Relaxed point defects in Zn3BeSe4 (P-43m)

Each is one defect in a periodic cell, named by the atoms that it adds and removes. Nearby atoms may have rearranged, and its site needn't be the most stable one. Unless it was free, the lattice is the bulk crystal's, which may come from another functional.

Be in place of one Se atom (Be7Se23Zn18, charge +3, atomic moments summing to 0.4 μB), relaxed in r2SCAN+rVV10:
48
Lattice="-5.518 -5.518 5.518 -5.518 5.518 5.518 -5.518 0 -11.0359" pbc="T T T"
Se -6.815 -1.255 -9.728
Zn -8.242 0.016 -8.054
Se -6.69 1.366 -6.844
Se -9.675 -1.375 -6.693
Be -10.962 0.02 -5.457
Be -5.444 0.06 -5.504
Zn -8.165 2.756 -5.461
Zn -8.202 -2.74 -5.324
Se -6.731 -1.232 -4.156
Se -9.662 1.342 -4.186
Se -12.199 -1.317 -4.145
Zn -2.726 0.015 -2.905
Zn -10.796 -2.751 -2.758
Zn -13.657 0.028 -2.726
Zn -8.2 0.058 -2.715
Zn -10.895 2.68 -2.624
Se -15.115 -1.296 -1.281
Se -9.632 -1.252 -1.279
Se -6.754 1.372 -1.293
Se -9.682 4.313 -1.349
Se -4.101 -1.244 -1.242
Se -12.331 1.354 -1.202
Zn -8.212 -2.699 0.024
Be -10.962 0.034 0.024
Be -5.553 0.045 0.025
Be -2.74 0.03 0.036
Zn -8.23 2.819 -0.037
Se -9.682 -4.132 1.307
Se -12.302 -1.229 1.323
Se -4.106 1.292 1.335
Se -9.631 1.352 1.291
Se -6.739 4.218 1.293
Se -6.769 -1.27 1.351
Zn -5.355 -2.646 2.695
Zn -11.025 2.701 2.672
Zn -10.985 -2.695 2.776
Zn -13.633 0.051 2.848
Zn -8.225 0.052 2.771
Zn -5.519 2.861 2.848
Se -9.66 -1.257 4.219
Se -6.721 1.298 4.22
Se -6.811 -4.221 4.262
Se -12.238 1.391 4.272
Be -5.63 5.278 5.281
Be -10.951 0.027 5.533
Zn -8.229 2.624 5.527
Zn -8.225 -2.585 5.586
Se -9.659 1.282 6.896

Be in place of one Se atom (Be7Se23Zn18, charge -1, atomic moments summing to 0.6 μB), loosely relaxed in r2SCAN+rVV10:
48
Lattice="-5.518 -5.518 5.518 -5.518 5.518 5.518 -5.518 0 -11.0359" pbc="T T T"
Zn -8.349 -0.16 -8.102
Se -6.923 1.29 -6.773
Se -9.69 -1.57 -6.55
Be -5.481 0.028 -5.593
Zn -8.303 2.819 -5.486
Be -11.045 -0.103 -5.427
Zn -7.907 -3.158 -5.132
Be -9.893 -3.998 -4.587
Se -6.691 -1.276 -4.207
Se -9.712 1.296 -4.205
Se -4.227 1.358 -4.242
Se -12.392 -1.346 -4.112
Zn -11.033 -3.163 -2.927
Zn -8.269 -0.061 -2.768
Zn -2.828 0.001 -2.812
Zn -10.931 2.853 -2.776
Zn -13.818 0.002 -2.69
Se -9.618 4.437 -1.494
Se -9.738 -1.421 -1.397
Se -12.197 1.302 -1.393
Se -4.178 -1.305 -1.264
Se -6.829 1.308 -1.321
Be -10.965 -0.068 -0.091
Zn -8.318 2.855 -0.128
Zn -8.248 -2.723 -0.021
Be -5.515 0.018 0.032
Be -0.195 0.051 -0.007
Se -9.69 1.326 1.242
Se -6.804 -1.301 1.344
Se -1.37 -1.318 1.349
Se -12.359 -1.214 1.29
Se -6.851 4.198 1.301
Se -4.208 1.251 1.407
Zn -13.794 0.647 2.331
Zn -11.086 -2.712 2.729
Zn -5.516 -2.758 2.835
Zn -8.283 0.025 2.756
Zn -5.541 2.748 2.792
Zn -10.953 2.762 2.78
Se -6.952 -4.197 4.172
Se -9.741 -1.305 4.217
Se -12.309 1.341 4.205
Se -6.804 1.253 4.26
Se -4.297 4.247 4.264
Be -11.053 -0.002 5.522
Zn -8.316 -2.759 5.584
Zn -8.27 2.709 5.555
Se -9.757 1.3 6.863

Be in place of one Se atom (Be7Se23Zn18, charge -3, atomic moments summing to 0.6 μB), loosely relaxed in r2SCAN+rVV10:
48
Lattice="-5.518 -5.518 5.518 -5.518 5.518 5.518 -5.518 0 -11.0359" pbc="T T T"
Zn -8.274 -0.026 -8.232
Se -9.658 -1.346 -6.758
Se -6.892 1.32 -6.754
Be -5.557 -0.029 -5.55
Be -11.017 -0.059 -5.504
Zn -8.267 2.831 -5.467
Zn -8.274 -3.198 -5.196
Be -9.988 -4.232 -4.455
Se -4.253 1.334 -4.254
Se -12.262 -1.361 -4.15
Se -6.807 -1.325 -4.221
Se -9.726 1.324 -4.207
Zn -8.294 -0.053 -2.786
Zn -2.809 0.027 -2.835
Zn -10.99 2.824 -2.75
Zn -10.695 -3.18 -2.737
Zn -5.53 -2.742 -2.742
Zn -13.718 -0.037 -2.746
Se -12.249 1.309 -1.35
Se -9.683 4.312 -1.362
Se -9.726 -1.309 -1.278
Se -4.192 -1.306 -1.306
Se -6.834 1.307 -1.329
Zn -8.339 2.792 -0.077
Zn -8.253 -2.733 0.001
Be -11.038 -0.028 -0.005
Be -5.507 0.019 -0.015
Se -6.792 -1.287 1.334
Se -9.721 1.324 1.314
Se -4.177 1.297 1.275
Se -6.843 4.174 1.296
Se -12.398 -1.195 1.367
Zn -14.048 0.73 2.517
Zn -11.093 -2.708 2.7
Zn -5.481 2.726 2.742
Zn -5.468 -2.735 2.839
Zn -8.275 0.022 2.767
Se -6.892 -4.227 4.121
Se -9.717 -1.32 4.215
Se -6.817 1.302 4.227
Se -4.228 4.185 4.17
Se -12.309 1.317 4.256
Be -5.565 -5.504 5.453
Zn -8.185 -2.735 5.535
Be -11.037 -0.01 5.536
Zn -8.291 2.727 5.573
Se -6.855 4.194 6.807
Se -9.74 1.276 6.867

One Be vacancy (Be11Se48Zn36, charge -2), relaxed in r2SCAN+rVV10:
95
Lattice="5.518 11.0359 5.518 5.518 5.518 -11.0359 -5.518 11.0359 -5.518" pbc="T T T"
Zn 2.722 16.62 -13.83
Se 1.305 15.248 -12.357
Zn 2.748 13.799 -11.062
Be -0.006 16.542 -11.054
Zn 2.762 19.315 -11.052
Se 4.213 9.718 -9.732
Se 1.308 12.348 -9.732
Se -1.311 15.247 -9.721
Se 4.211 15.232 -9.731
Se 1.307 17.857 -9.739
Se 4.213 20.766 -9.734
Zn 5.588 8.247 -8.311
Zn 2.77 11.023 -8.299
Zn -0.021 13.778 -8.267
Zn 5.544 13.8 -8.261
Zn 2.767 16.553 -8.289
Zn 0.002 19.302 -8.277
Zn 5.525 19.311 -8.283
Zn 2.762 22.074 -8.269
Zn 5.442 24.856 -8.304
Se 4.219 6.824 -6.838
Se 1.314 9.729 -6.83
Se 6.817 9.746 -6.81
Se -1.319 12.342 -6.817
Se 4.212 12.336 -6.829
Se 1.316 15.237 -6.838
Se 6.847 15.241 -6.826
Se 4.221 17.85 -6.827
Se 1.303 20.761 -6.824
Se 6.815 20.776 -6.831
Se 4.209 23.369 -6.804
Zn 8.311 19.283 -5.594
Zn 2.769 8.26 -5.539
Be -0.019 11.024 -5.523
Be 5.512 11.031 -5.502
Zn 2.76 13.784 -5.517
Be 0.016 16.549 -5.523
Be 5.549 16.544 -5.518
Zn 2.772 19.31 -5.517
Be 5.518 22.064 -5.52
Zn -2.793 13.766 -5.449
Zn 8.304 13.817 -5.44
Se 1.305 6.83 -4.211
Se -1.322 9.73 -4.213
Se 4.199 9.719 -4.202
Se -4.228 12.327 -4.229
Se 1.298 12.34 -4.211
Se 6.806 12.325 -4.199
Se 4.212 15.242 -4.216
Se -1.292 15.264 -4.218
Se 9.73 15.258 -4.211
Se 1.32 17.844 -4.231
Se 6.846 17.855 -4.22
Se 4.231 20.756 -4.221
Zn -0.026 8.281 -2.771
Zn 2.747 11.035 -2.75
Zn -0.016 13.796 -2.756
Zn 8.301 16.484 -2.779
Zn 2.767 16.556 -2.756
Zn 5.538 19.295 -2.776
Zn 2.737 5.505 -2.748
Zn 5.52 13.792 -2.747
Zn -2.741 16.56 -2.74
Zn 0.078 19.334 -2.732
Zn 2.738 22.002 -2.736
Se 1.304 4.2 -1.306
Se -1.307 6.817 -1.308
Se 4.209 6.819 -1.308
Se 1.305 9.715 -1.307
Se -1.294 12.332 -1.295
Se 4.21 12.332 -1.299
Se 1.302 15.249 -1.307
Se 6.815 15.239 -1.287
Se -1.305 17.876 -1.306
Se 4.233 17.851 -1.31
Se 1.307 20.776 -1.307
Zn 2.731 19.338 -0.076
Be 0.002 5.498 0.002
Zn 2.774 8.281 0.024
Be 0.004 11.03 0.004
Be 5.518 11.026 0.03
Zn 2.754 13.793 0.005
Zn 8.261 13.779 0.019
Be 5.516 16.546 0
Be 0.001 16.579 0.001
Se 1.311 6.818 1.311
Se 4.211 9.721 1.327
Se 1.298 12.335 1.297
Se 6.818 12.338 1.326
Se 4.206 15.258 1.296
Se 1.305 17.878 1.305
Zn 2.742 16.563 2.741
Zn 2.799 11.107 2.797
Zn 5.443 13.765 2.792
Se 4.236 12.325 4.234
